Relaxed structures from a DFT study of these cases:
- the sublimation Cu2(C7H12N3)2(s) → Cu2(C7H12N3)2(g) (C7H12N3 has SMILES C1CN=C2[N-]CCCN2C1); molecular crystal, 2 formula units per primitive cell
- the sublimation 1/2 Cu2(C7H12N3)2(s) → CuC7H12N3(g) (C7H12N3 has SMILES C1CN=C2[N-]CCCN2C1); molecular crystal, 2 formula units per primitive cell
- gaseous Cu2(C7H12N3)2 in the saturated vapor over solid Cu2(C7H12N3)2 (C7H12N3 has SMILES C1CN=C2[N-]CCCN2C1); molecular crystal, 2 formula units per primitive cell
- gaseous CuC7H12N3 in the saturated vapor over solid Cu2(C7H12N3)2 (C7H12N3 has SMILES C1CN=C2[N-]CCCN2C1); molecular crystal, 2 formula units per primitive cell
- gaseous Cu2(C7H12N3)2 (C7H12N3 has SMILES C1CN=C2[N-]CCCN2C1); 2 formula units per primitive cell
- gaseous CuC7H12N3, the monomer of Cu2(C7H12N3)2 (C7H12N3 has SMILES C1CN=C2[N-]CCCN2C1); 2 formula units per primitive cell

They can include metastable forms, forms that only their symmetry keeps from distorting, and reference structures, such as a clean host or a free molecule. Many lattices were held, and may come from another functional.

The crystal (Cu2(C7H12N3)2), relaxed in rev-vdW-DF2 with the lattice free:
{"group": "P2_1/c", "cell": {"a": 7.256, "b": 12.288, "c": 8.587, "beta": 92.76}, "sites": [["C", "4e", 0.0088, 0.6366, 0.9106], ["C", "4e", 0.1241, 0.7353, 0.87], ["C", "4e", 0.1517, 0.158, 0.1455], ["C", "4e", 0.1665, 0.1412, 0.6934], ["C", "4e", 0.4106, 0.242, 0.3063], ["C", "4e", 0.442, 0.0643, 0.1772], ["C", "4e", 0.476, 0.1253, 0.3301], ["Cu", "4e", 0.1417, 0.553, 0.5199], ["H", "4e", 0.0217, 0.1401, 0.4646], ["H", "4e", 0.0818, 0.5599, 0.8882], ["H", "4e", 0.1394, 0.1072, 0.8099], ["H", "4e", 0.1536, 0.7309, 0.7439], ["H", "4e", 0.258, 0.7356, 0.936], ["H", "4e", 0.277, 0.0906, 0.6455], ["H", "4e", 0.3763, 0.6245, 0.1327], ["H", "4e", 0.3906, 0.2171, 0.9191], ["H", "4e", 0.3985, 0.0849, 0.4214], ["H", "4e", 0.4725, 0.6018, 0.4134], ["H", "4e", 0.4835, 0.7105, 0.7533], ["H", "4e", 0.4889, 0.5206, 0.6881], ["N", "4e", 0.0265, 0.6646, 0.4059], ["N", "4e", 0.2368, 0.2477, 0.2134], ["N", "4e", 0.2461, 0.0639, 0.1308]]}

A free molecule (14 C, 2 Cu, 24 H and 6 N atoms), relaxed in rev-vdW-DF2:
46
pbc="F F F"
H -2.045 -3.299 1.274
H -2.726 -1.808 1.957
H -1.27 -0.955 -3.764
H 0.499 -1.051 -3.63
H 1.27 0.955 3.764
H -0.499 1.051 3.63
H 2.045 3.299 -1.274
H 2.726 1.808 -1.957
H -4.212 -3.299 -1.79
H -3.245 -4.407 -0.792
H -1.885 -4.527 -2.79
H -2.669 -3.183 -3.65
H 1.885 4.527 2.79
H 2.669 3.183 3.65
H 4.212 3.299 1.79
H 3.245 4.407 0.792
H -4.524 -3.153 0.796
H -4.24 -1.601 -0.04
H -0.441 -3.22 -4.525
H 0.302 -3.454 -2.918
H 0.441 3.22 4.525
H -0.302 3.454 2.918
H 4.524 3.153 -0.796
H 4.24 1.601 0.04
C -1.412 -1.813 -1.061
C 1.412 1.813 1.061
N -1.595 -1.493 0.235
N -0.481 -1.172 -1.795
N 0.481 1.172 1.795
N 1.595 1.493 -0.235
N -2.186 -2.806 -1.642
N 2.186 2.806 1.642
Cu -0.59 -0.154 1.048
Cu 0.59 0.154 -1.048
C -2.51 -2.323 1.011
C -0.437 -1.459 -3.224
C 0.437 1.459 3.224
C 2.51 2.323 -1.011
C -3.402 -3.336 -1.035
C -1.867 -3.428 -2.923
C 1.867 3.428 2.923
C 3.402 3.336 1.035
C -3.787 -2.572 0.219
C -0.525 -2.962 -3.457
C 0.525 2.962 3.457
C 3.787 2.572 -0.219

A free molecule (7 C, 1 Cu, 12 H and 3 N atoms), relaxed in rev-vdW-DF2:
23
pbc="F F F"
H 0.284 2.576 -1.509
H 1.44 1.895 -2.672
H 1.869 0.772 1.462
H 0.682 2.049 1.107
H -0.759 -2.897 0.162
H -2.463 -2.585 -0.228
H -0.492 0.157 2.441
H 0.414 -1.309 2.001
H 2.524 2.39 -0.427
H 2.597 0.659 -0.857
H -1.908 -1.974 2.175
H -2.468 -0.572 1.224
Cu -1.047 -0.706 -2.967
N 0.116 0.489 -1.894
C -0.283 -0.191 -0.803
N -1.153 -1.189 -1.046
N 0.162 0.11 0.46
C 0.913 1.684 -1.728
C 1.168 1.142 0.691
C -1.514 -2.089 0.027
C -0.346 -0.587 1.637
C 1.917 1.485 -0.59
C -1.654 -1.308 1.335
